Relaxed structures from a DFT study of interstitial N at the (112)[1-10] symmetric tilt grain boundary in θ-CuAl2

They can include metastable forms and reference structures, such as a clean host or a free molecule. Learned potentials proposed many of the starting structures, and made any amorphous part.

A periodic cell (92 Al, 46 Cu and 1 N atoms), relaxed in r2SCAN with the first 26 atoms held:
139
Lattice="8.4873 4.8752 0 0 9.7504 0 0 0 24.1337" pbc="T T T"
Cu 2.206 10.492 0.028
Al 5.259 6.214 0.235
Cu 5.397 8.657 0.212
Al 5.373 11.349 0.301
Al 1.018 3.475 0.866
Al 1.043 8.431 1.056
Cu 7.33 7.245 1.544
Cu 3.241 7.186 1.645
Cu 7.439 12.091 1.563
Cu 3.236 2.311 1.651
Al 3.938 4.649 1.85
Al 6.684 4.675 1.794
Al 3.839 9.618 1.832
Al 6.823 9.653 1.849
Cu 1.075 7.252 22.241
Cu 5.279 7.357 22.188
Al 4.603 9.841 22.171
Cu 5.276 12.266 22.185
Cu 1.073 2.346 22.286
Al 7.438 8.477 22.813
Al 7.352 13.242 23.09
Al 3.236 3.047 23.456
Al 3.141 7.976 23.458
Al 8.261 5.855 23.911
Al 8.46 10.733 23.936
Cu 2.489 5.522 24.067
Al 1.089 1.11 2.405
Al 1.135 5.878 2.392
Al 5.33 7.294 3.084
Al 5.348 12.127 3.075
Cu 7.461 6.038 3.739
Al 2.425 3.537 3.821
Cu 3.242 6.007 3.809
Al 2.443 8.407 3.82
Al 8.259 8.425 3.775
Cu 3.224 10.899 3.821
Cu 7.495 10.93 3.794
Al 8.262 13.327 3.763
Al 5.368 4.734 4.45
Al 5.357 9.615 4.451
Al 1.105 1.225 5.213
Al 1.126 6.098 5.214
Cu 7.493 4.83 5.842
Al 4.012 2.385 5.879
Cu 3.243 4.821 5.888
Al 4.011 7.256 5.881
Al 6.724 7.269 5.852
Cu 3.245 9.693 5.878
Cu 7.485 9.713 5.851
Al 6.722 12.159 5.873
Al 1.123 3.581 6.536
Al 1.125 8.447 6.532
Al 5.385 4.896 7.249
Al 5.374 9.772 7.259
Al 8.277 6.126 7.908
Cu 7.501 8.516 7.923
Al 2.433 11 7.906
Al 8.309 10.995 7.925
Cu 3.26 3.645 7.964
Al 2.473 6.069 7.991
Cu 3.213 8.468 7.954
Cu 7.542 13.38 7.962
Al 5.381 7.239 8.583
Al 5.378 12.143 8.614
Al 1.092 3.738 9.358
Al 1.159 8.606 9.408
Al 4.051 9.82 9.738
Al 6.671 4.934 9.784
Al 6.802 9.864 9.841
Cu 3.218 2.436 10.074
Al 3.851 4.814 10.109
Cu 3.336 7.244 10.098
Cu 7.43 7.335 10.106
Cu 7.411 12.239 10.212
Al 1.031 6.09 10.857
N 1.359 9.559 11.044
Al 1.139 1.632 11.181
Al 5.396 6.519 11.432
Al 5.234 11.537 11.39
Cu 5.38 8.961 11.618
Cu 6.118 4.151 12.026
Al 2.786 8.687 12.042
Al 8.123 8.726 11.988
Al 8.485 13.566 11.979
Al 3.117 3.294 12.363
Cu 3.055 6.206 12.379
Al 7.415 11.111 13.079
Al 7.386 6.13 13.356
Cu 1.011 2.524 13.615
Cu 1.108 7.411 13.698
Cu 5.257 7.455 13.685
Cu 5.213 12.309 13.714
Al 1.55 4.972 13.822
Al 4.511 9.928 13.791
Al 4.576 5.027 13.911
Al 1.817 9.972 14.105
Al 7.381 13.451 14.545
Al 7.348 8.733 14.575
Al 3.151 7.311 15.134
Al 3.131 2.504 15.167
Al 0.188 1.322 15.942
Cu 1.007 3.704 15.864
Cu 5.243 3.728 15.906
Al 0.223 6.179 15.882
Al 5.996 6.218 15.903
Cu 1.008 8.559 15.912
Cu 5.21 8.625 15.853
Al 6.019 11.074 15.85
Al 3.119 5.014 16.546
Al 3.119 9.889 16.566
Al 7.357 8.533 17.321
Al 7.363 13.392 17.335
Al 1.776 2.474 17.961
Cu 1.007 4.906 17.953
Cu 5.244 4.931 17.976
Al 1.768 7.339 17.974
Al 4.47 7.374 17.962
Cu 0.999 9.782 17.968
Cu 5.24 9.813 17.96
Al 4.472 12.245 17.97
Al 7.37 6.189 18.606
Al 7.374 11.048 18.608
Al 3.127 4.848 19.378
Al 3.125 9.727 19.382
Cu 0.998 1.238 20.039
Al 0.192 3.61 20.004
Cu 0.993 6.109 20.03
Al 0.207 8.491 20.032
Al 6.029 3.677 20.053
Cu 5.252 6.145 20.054
Al 6.018 8.56 20.06
Cu 5.251 11.005 20.064
Al 3.127 2.5 20.697
Al 3.127 7.383 20.692
Al 7.373 5.939 21.388
Al 7.385 10.924 21.408
Al 1.723 4.745 21.916
Al 1.754 9.655 21.933
Al 4.542 4.926 22.082

A slab (92 Al, 46 Cu and 1 N atoms), relaxed in r2SCAN with the first 26 atoms held:
139
Lattice="8.4873 4.8752 0 0 9.7504 0 0 0 36.73" pbc="T T F"
Al 4.653 9.861 16.33
Cu 5.326 12.283 16.344
Cu 1.134 2.365 16.442
Cu 1.128 7.278 16.404
Cu 5.34 7.372 16.353
Al 7.498 8.501 16.944
Al 7.402 13.268 17.236
Al 3.289 3.054 17.622
Al 3.202 7.982 17.62
Al 0.022 5.878 18.091
Al 8.321 5.877 18.073
Cu 2.542 5.522 18.235
Cu 2.274 10.495 18.33
Al 5.314 6.227 18.544
Cu 5.461 8.673 18.502
Al 5.428 11.358 18.605
Al 1.071 3.484 19.176
Al 1.094 8.432 19.334
Cu 7.394 7.242 19.864
Cu 7.496 12.094 19.878
Cu 3.29 2.313 19.969
Cu 3.291 7.186 19.957
Al 6.75 4.679 20.083
Al 3.899 9.619 20.14
Al 6.899 9.654 20.135
Al 3.986 4.658 20.159
Al 3.206 8.314 6.543
Al 3.2 3.48 6.976
Cu 3.199 6.041 7.178
Al 7.555 6.23 7.544
Al 7.323 11.101 7.537
Al 1.128 4.961 7.658
Al 5.258 4.967 7.693
Cu 1.133 7.435 7.792
Cu 5.27 7.441 7.806
Cu 1.137 2.538 7.92
Cu 5.264 12.293 7.932
Al 1.752 9.945 7.956
Al 4.643 9.948 7.976
Al 7.39 8.648 8.604
Al 7.491 13.517 8.595
Al 3.204 7.392 9.349
Al 3.204 2.399 9.47
Cu 1.094 3.789 10.004
Cu 5.313 3.794 10.026
Al 0.334 6.22 10.022
Al 6.064 6.237 10.046
Cu 1.068 8.614 10.01
Cu 5.325 8.625 10.041
Al 0.315 1.347 10.063
Al 6.085 11.107 10.081
Al 3.201 5.056 10.682
Al 3.195 9.832 10.71
Al 7.441 8.578 11.435
Al 7.439 13.452 11.436
Al 1.838 2.514 12.096
Cu 1.075 4.946 12.102
Cu 5.318 4.961 12.131
Al 1.842 7.389 12.088
Al 4.542 7.404 12.114
Cu 1.066 9.821 12.105
Cu 5.322 9.84 12.147
Al 4.559 12.284 12.121
Al 7.441 6.227 12.746
Al 7.44 11.099 12.754
Al 3.196 4.884 13.523
Al 3.191 9.727 13.519
Cu 1.067 1.269 14.182
Al 0.256 3.645 14.15
Al 6.098 3.706 14.212
Cu 1.058 6.145 14.175
Cu 5.325 6.172 14.214
Al 0.272 8.527 14.163
Al 6.086 8.587 14.227
Cu 5.315 11.037 14.23
Al 3.189 2.528 14.851
Al 3.192 7.406 14.862
Al 7.443 5.952 15.542
Al 7.451 10.95 15.561
Al 1.78 4.775 16.07
Al 1.816 9.68 16.085
Al 4.597 4.947 16.241
Al 1.145 1.099 20.707
Al 1.189 5.898 20.695
Al 5.378 7.281 21.386
Al 5.4 12.129 21.387
Cu 7.515 6.036 22.045
Al 2.473 3.543 22.138
Cu 3.285 6.014 22.137
Al 2.49 8.41 22.141
Al 8.307 8.424 22.08
Cu 7.547 10.933 22.089
Al 8.316 13.322 22.068
Cu 3.268 10.897 22.163
Al 5.392 9.601 22.709
Al 5.399 4.739 22.757
Al 1.14 1.221 23.539
Al 1.164 6.11 23.543
Cu 7.521 4.81 24.13
Al 6.725 7.265 24.13
Cu 7.537 9.717 24.135
Al 3.997 2.389 24.247
Cu 3.259 4.822 24.221
Cu 3.23 9.677 24.238
Al 6.737 12.145 24.172
Al 4.001 7.271 24.267
Al 1.166 3.575 24.889
Al 1.159 8.428 24.916
Al 5.356 9.792 25.411
Al 5.391 4.901 25.53
Al 8.337 6.126 26.126
Cu 7.514 8.478 26.18
Cu 3.257 3.635 26.342
Al 8.334 10.949 26.278
Cu 7.541 13.348 26.263
Al 2.568 6.089 26.381
Cu 3.236 8.539 26.447
Al 2.53 10.952 26.371
Al 5.331 7.253 26.939
Al 5.338 12.204 26.968
Al 1.069 3.849 27.729
Al 1.084 8.396 27.776
Al 6.307 9.826 27.779
Al 6.636 5.072 27.928
Cu 3.251 2.378 28.504
Al 3.711 4.795 28.548
Cu 7.307 7.524 28.503
Cu 7.377 12.021 28.466
Cu 3.379 7.22 28.585
Al 0.895 1.459 28.698
Al 3.1 9.659 29.047
Al 1.17 6.087 29.102
N 1.191 9.538 29.402
Cu 5.681 3.809 29.743
Cu 5.277 8.663 29.655
Al 5.217 11.168 29.834
Al 5.46 6.289 29.956
Al 7.575 9.626 30.078
Al 8.128 13.665 30.109

A slab (92 Al, 46 Cu and 1 N atoms), relaxed in r2SCAN with the first 26 atoms held:
139
Lattice="8.4873 4.8752 0 0 9.7504 0 0 0 36.73" pbc="T T F"
Al 4.653 9.861 16.33
Cu 5.326 12.283 16.344
Cu 1.134 2.365 16.442
Cu 1.128 7.278 16.404
Cu 5.34 7.372 16.353
Al 7.498 8.501 16.944
Al 7.402 13.268 17.236
Al 3.289 3.054 17.622
Al 3.202 7.982 17.62
Al 0.022 5.878 18.091
Al 8.321 5.877 18.073
Cu 2.542 5.522 18.235
Cu 2.274 10.495 18.33
Al 5.314 6.227 18.544
Cu 5.461 8.673 18.502
Al 5.428 11.358 18.605
Al 1.071 3.484 19.176
Al 1.094 8.432 19.334
Cu 7.394 7.242 19.864
Cu 7.496 12.094 19.878
Cu 3.29 2.313 19.969
Cu 3.291 7.186 19.957
Al 6.75 4.679 20.083
Al 3.899 9.619 20.14
Al 6.899 9.654 20.135
Al 3.986 4.658 20.159
Al 3.205 8.315 6.544
Al 3.2 3.481 6.977
Cu 3.199 6.043 7.18
Al 7.556 6.231 7.545
Al 7.324 11.103 7.54
Al 1.128 4.963 7.661
Al 5.259 4.969 7.694
Cu 1.133 7.436 7.793
Cu 5.27 7.443 7.807
Cu 1.137 2.539 7.921
Cu 5.264 12.294 7.932
Al 1.75 9.946 7.955
Al 4.64 9.95 7.979
Al 7.391 8.649 8.604
Al 7.491 13.519 8.595
Al 3.204 7.394 9.35
Al 3.205 2.401 9.472
Cu 1.094 3.79 10.005
Cu 5.312 3.796 10.026
Al 0.333 6.222 10.023
Al 6.065 6.238 10.047
Cu 1.068 8.616 10.01
Cu 5.326 8.627 10.041
Al 0.316 1.348 10.064
Al 6.085 11.11 10.082
Al 3.202 5.057 10.683
Al 3.195 9.833 10.71
Al 7.44 8.581 11.436
Al 7.439 13.454 11.435
Al 1.839 2.515 12.097
Cu 1.075 4.948 12.103
Cu 5.317 4.963 12.132
Al 1.842 7.39 12.088
Al 4.542 7.405 12.114
Cu 1.065 9.822 12.106
Cu 5.322 9.842 12.147
Al 4.56 12.285 12.121
Al 7.44 6.228 12.746
Al 7.441 11.101 12.752
Al 3.196 4.884 13.524
Al 3.191 9.728 13.518
Cu 1.066 1.269 14.182
Al 0.257 3.647 14.151
Al 6.098 3.706 14.211
Cu 1.06 6.146 14.175
Cu 5.324 6.173 14.214
Al 0.271 8.527 14.164
Al 6.088 8.587 14.227
Cu 5.316 11.038 14.23
Al 3.188 2.527 14.85
Al 3.193 7.407 14.863
Al 7.442 5.953 15.543
Al 7.453 10.953 15.558
Al 1.782 4.775 16.07
Al 1.818 9.681 16.083
Al 4.6 4.947 16.242
Al 1.149 1.104 20.706
Al 1.189 5.893 20.692
Al 5.376 7.29 21.392
Al 5.404 12.127 21.386
Cu 7.513 6.042 22.033
Al 2.47 3.542 22.137
Cu 3.279 6.011 22.136
Al 2.5 8.415 22.143
Al 8.306 8.426 22.082
Cu 7.551 10.931 22.093
Al 8.319 13.329 22.063
Cu 3.275 10.898 22.16
Al 5.394 4.739 22.736
Al 5.403 9.606 22.756
Al 1.146 1.222 23.538
Al 1.161 6.107 23.537
Cu 7.524 4.845 24.113
Al 6.744 7.268 24.148
Al 6.727 12.14 24.133
Cu 3.244 4.807 24.229
Al 4.007 7.264 24.245
Cu 3.268 9.691 24.233
Cu 7.537 9.698 24.152
Al 3.998 2.382 24.273
Al 1.151 3.555 24.883
Al 1.171 8.46 24.879
Al 5.365 4.915 25.49
Al 5.389 9.753 25.529
Al 8.35 6.088 26.206
Cu 7.528 8.464 26.227
Al 8.359 10.989 26.209
Cu 7.533 13.349 26.157
Al 2.528 6.106 26.346
Cu 3.23 3.626 26.379
Cu 3.26 8.519 26.376
Al 2.551 10.95 26.402
Al 5.376 12.137 26.897
Al 5.308 7.253 26.994
Al 1.069 8.574 27.737
Al 1.109 3.613 27.761
Al 6.505 4.926 27.868
Al 6.627 9.895 27.944
Cu 7.294 7.199 28.406
Cu 7.363 12.296 28.449
Cu 3.458 2.378 28.562
Al 3.533 4.864 28.564
Cu 3.277 7.274 28.596
Al 3.526 9.689 28.659
Al 0.971 6.134 28.892
Al 1.093 1.023 29.368
N 0.596 2.765 29.369
Cu 5.356 3.711 29.664
Cu 5.535 8.637 29.701
Al 5.411 6.238 29.934
Al 5.428 11.109 29.97
Al 8.058 8.969 30.151
Al 7.619 14.116 30.259

A slab (92 Al, 46 Cu and 1 N atoms), relaxed in r2SCAN with the first 26 atoms held:
139
Lattice="8.4873 4.8752 0 0 9.7504 0 0 0 36.73" pbc="T T F"
Al 4.653 9.861 16.33
Cu 5.326 12.283 16.344
Cu 1.134 2.365 16.442
Cu 1.128 7.278 16.404
Cu 5.34 7.372 16.353
Al 7.498 8.501 16.944
Al 7.402 13.268 17.236
Al 3.289 3.054 17.622
Al 3.202 7.982 17.62
Al 0.022 5.878 18.091
Al 8.321 5.877 18.073
Cu 2.542 5.522 18.235
Cu 2.274 10.495 18.33
Al 5.314 6.227 18.544
Cu 5.461 8.673 18.502
Al 5.428 11.358 18.605
Al 1.071 3.484 19.176
Al 1.094 8.432 19.334
Cu 7.394 7.242 19.864
Cu 7.496 12.094 19.878
Cu 3.29 2.313 19.969
Cu 3.291 7.186 19.957
Al 6.75 4.679 20.083
Al 3.899 9.619 20.14
Al 6.899 9.654 20.135
Al 3.986 4.658 20.159
Cu 3.2 3.469 6.554
Al 3.197 10.983 6.707
N 3.197 5.322 6.826
Al 3.196 7.151 6.933
Al 7.379 6.161 7.546
Al 7.487 11.034 7.547
Al 1.248 9.692 7.722
Cu 1.148 2.439 7.788
Al 1.573 4.988 7.766
Al 4.809 4.995 7.789
Al 5.127 9.699 7.759
Cu 5.244 12.197 7.8
Cu 1.047 7.365 8.016
Cu 5.338 7.371 8.035
Al 7.506 8.594 8.572
Al 7.365 13.47 8.573
Al 3.198 2.477 9.336
Al 3.199 7.404 9.611
Al 0.347 1.339 10.011
Cu 1.117 3.749 9.96
Cu 5.275 3.754 9.981
Al 6.047 11.099 10.036
Al 0.311 6.187 10.079
Al 6.079 6.202 10.1
Cu 1.065 8.655 10.054
Cu 5.319 8.665 10.086
Al 3.195 4.981 10.713
Al 3.192 9.929 10.749
Al 7.469 8.575 11.409
Al 7.401 13.445 11.417
Al 1.843 2.504 12.08
Cu 1.071 4.929 12.108
Cu 5.315 4.945 12.136
Al 1.817 7.393 12.127
Cu 1.042 9.824 12.117
Al 4.545 12.273 12.105
Al 4.558 7.406 12.151
Cu 5.335 9.843 12.161
Al 7.424 6.23 12.75
Al 7.45 11.095 12.753
Al 3.193 4.856 13.531
Al 3.189 9.767 13.532
Al 0.257 3.643 14.145
Cu 1.052 1.27 14.181
Al 6.091 3.704 14.208
Cu 1.062 6.141 14.179
Cu 5.312 6.168 14.218
Al 0.26 8.527 14.186
Al 6.093 8.588 14.24
Cu 5.322 11.039 14.231
Al 3.19 7.41 14.847
Al 3.186 2.524 14.86
Al 7.436 5.949 15.545
Al 7.451 10.952 15.563
Al 1.782 4.771 16.073
Al 1.823 9.685 16.083
Al 4.596 4.946 16.25
Al 1.143 1.106 20.707
Al 1.187 5.893 20.692
Al 5.377 7.29 21.396
Al 5.403 12.125 21.387
Cu 7.509 6.038 22.043
Al 2.465 3.542 22.135
Cu 3.276 6.016 22.136
Al 2.488 8.416 22.137
Al 8.303 8.424 22.087
Cu 7.553 10.93 22.09
Al 8.312 13.329 22.069
Cu 3.271 10.903 22.157
Al 5.396 4.733 22.74
Al 5.399 9.607 22.74
Al 1.135 1.23 23.539
Al 1.156 6.108 23.551
Cu 7.525 4.835 24.134
Al 6.743 7.262 24.15
Al 6.742 12.142 24.15
Cu 3.245 4.812 24.216
Cu 3.246 9.69 24.22
Cu 7.528 9.706 24.15
Al 4.004 2.395 24.255
Al 4.003 7.268 24.25
Al 1.147 3.568 24.906
Al 1.148 8.45 24.907
Al 5.361 4.918 25.487
Al 5.361 9.793 25.485
Al 8.351 6.104 26.236
Cu 7.504 8.46 26.219
Al 8.348 10.981 26.243
Cu 7.505 13.339 26.211
Al 2.53 6.094 26.349
Cu 3.23 3.637 26.359
Cu 3.235 8.514 26.359
Al 2.534 10.967 26.356
Al 5.311 7.291 26.988
Al 5.309 12.173 26.992
Al 1.044 3.641 27.782
Al 6.48 5.003 27.848
Al 1.042 8.519 27.778
Al 6.467 9.877 27.847
Cu 7.358 7.354 28.537
Cu 7.36 12.226 28.536
Cu 3.26 2.387 28.596
Al 3.439 4.827 28.607
Cu 3.262 7.262 28.59
Al 3.432 9.701 28.618
Al 1.012 6.094 28.95
Al 1.008 1.218 28.956
Cu 5.367 3.724 29.606
Cu 5.365 8.6 29.611
Al 5.344 6.228 29.933
Al 5.34 11.104 29.937
Al 7.645 4.579 30.188
Al 7.64 9.47 30.187

A slab (92 Al and 46 Cu atoms), relaxed in r2SCAN with the first 26 atoms held:
138
Lattice="8.4873 4.8752 0 0 9.7504 0 0 0 36.73" pbc="T T F"
Al 4.653 9.861 16.33
Cu 5.326 12.283 16.344
Cu 1.134 2.365 16.442
Cu 1.128 7.278 16.404
Cu 5.34 7.372 16.353
Al 7.498 8.501 16.944
Al 7.402 13.268 17.236
Al 3.289 3.054 17.622
Al 3.202 7.982 17.62
Al 0.022 5.878 18.091
Al 8.321 5.877 18.073
Cu 2.542 5.522 18.235
Cu 2.274 10.495 18.33
Al 5.314 6.227 18.544
Cu 5.461 8.673 18.502
Al 5.428 11.358 18.605
Al 1.071 3.484 19.176
Al 1.094 8.432 19.334
Cu 7.394 7.242 19.864
Cu 7.496 12.094 19.878
Cu 3.29 2.313 19.969
Cu 3.291 7.186 19.957
Al 6.75 4.679 20.083
Al 3.899 9.619 20.14
Al 6.899 9.654 20.135
Al 3.986 4.658 20.159
Al 3.201 11.338 6.587
Cu 3.195 3.902 7.03
Al 3.196 6.482 7.024
Al 7.525 6.192 7.565
Al 7.344 11.062 7.559
Al 1.152 4.928 7.689
Al 5.223 4.934 7.726
Cu 1.171 2.472 7.804
Cu 5.225 12.229 7.815
Cu 1.093 7.347 7.934
Al 1.626 9.728 7.864
Al 4.753 9.734 7.9
Cu 5.296 7.354 7.953
Al 7.39 8.613 8.594
Al 7.481 13.483 8.585
Al 3.201 2.486 9.348
Al 3.199 7.418 9.516
Al 0.361 1.338 10.03
Cu 1.078 3.758 9.982
Cu 5.32 3.762 10.006
Cu 1.076 8.627 10.048
Al 0.288 6.197 10.054
Al 6.107 6.211 10.078
Cu 5.31 8.637 10.082
Al 6.037 11.099 10.052
Al 3.198 4.975 10.692
Al 3.192 9.924 10.715
Al 7.446 8.573 11.43
Al 7.428 13.443 11.433
Al 1.845 2.509 12.079
Cu 1.072 4.938 12.097
Cu 5.317 4.952 12.128
Al 1.823 7.386 12.111
Al 4.553 7.398 12.136
Cu 1.058 9.823 12.118
Al 4.55 12.278 12.103
Cu 5.323 9.842 12.161
Al 7.437 6.226 12.748
Al 7.44 11.095 12.754
Al 3.194 4.852 13.526
Al 3.189 9.754 13.521
Cu 1.063 1.274 14.183
Al 0.259 3.644 14.152
Al 6.095 3.702 14.212
Cu 1.063 6.139 14.173
Cu 5.317 6.167 14.211
Al 0.264 8.527 14.179
Al 6.092 8.588 14.235
Cu 5.315 11.041 14.232
Al 3.191 7.411 14.849
Al 3.187 2.526 14.867
Al 7.439 5.948 15.543
Al 7.452 10.954 15.56
Al 1.781 4.773 16.071
Al 1.821 9.684 16.085
Al 4.601 4.946 16.245
Al 1.144 1.106 20.707
Al 1.187 5.891 20.692
Al 5.377 7.29 21.397
Al 5.403 12.126 21.385
Cu 7.51 6.039 22.042
Al 2.464 3.541 22.136
Cu 3.276 6.017 22.136
Al 2.487 8.417 22.136
Al 8.303 8.425 22.089
Cu 7.553 10.931 22.09
Al 8.312 13.328 22.07
Cu 3.272 10.902 22.159
Al 5.396 4.732 22.74
Al 5.398 9.609 22.74
Al 1.136 1.231 23.541
Al 1.155 6.108 23.552
Cu 7.525 4.836 24.134
Cu 3.246 4.812 24.216
Al 6.743 7.263 24.151
Cu 3.245 9.691 24.222
Cu 7.527 9.707 24.151
Al 6.744 12.142 24.151
Al 4.005 2.395 24.256
Al 4.004 7.268 24.251
Al 1.146 3.571 24.907
Al 1.148 8.451 24.908
Al 5.361 4.92 25.487
Al 5.361 9.794 25.487
Al 8.35 6.106 26.235
Cu 7.503 8.461 26.22
Al 8.347 10.983 26.243
Cu 7.506 13.341 26.212
Cu 3.23 3.639 26.36
Al 2.53 6.095 26.351
Cu 3.235 8.514 26.36
Al 2.532 10.969 26.356
Al 5.31 7.292 26.99
Al 5.31 12.173 26.991
Al 1.043 3.643 27.782
Al 6.479 5.004 27.849
Al 1.043 8.518 27.779
Al 6.47 9.878 27.851
Cu 7.358 7.356 28.541
Cu 7.359 12.229 28.536
Cu 3.261 2.388 28.595
Al 3.437 4.828 28.609
Cu 3.26 7.264 28.592
Al 3.433 9.702 28.618
Al 1.008 1.219 28.953
Al 1.009 6.094 28.953
Cu 5.366 3.725 29.607
Cu 5.364 8.602 29.614
Al 5.343 6.23 29.933
Al 5.341 11.106 29.939
Al 7.642 4.584 30.19
Al 7.638 9.472 30.193
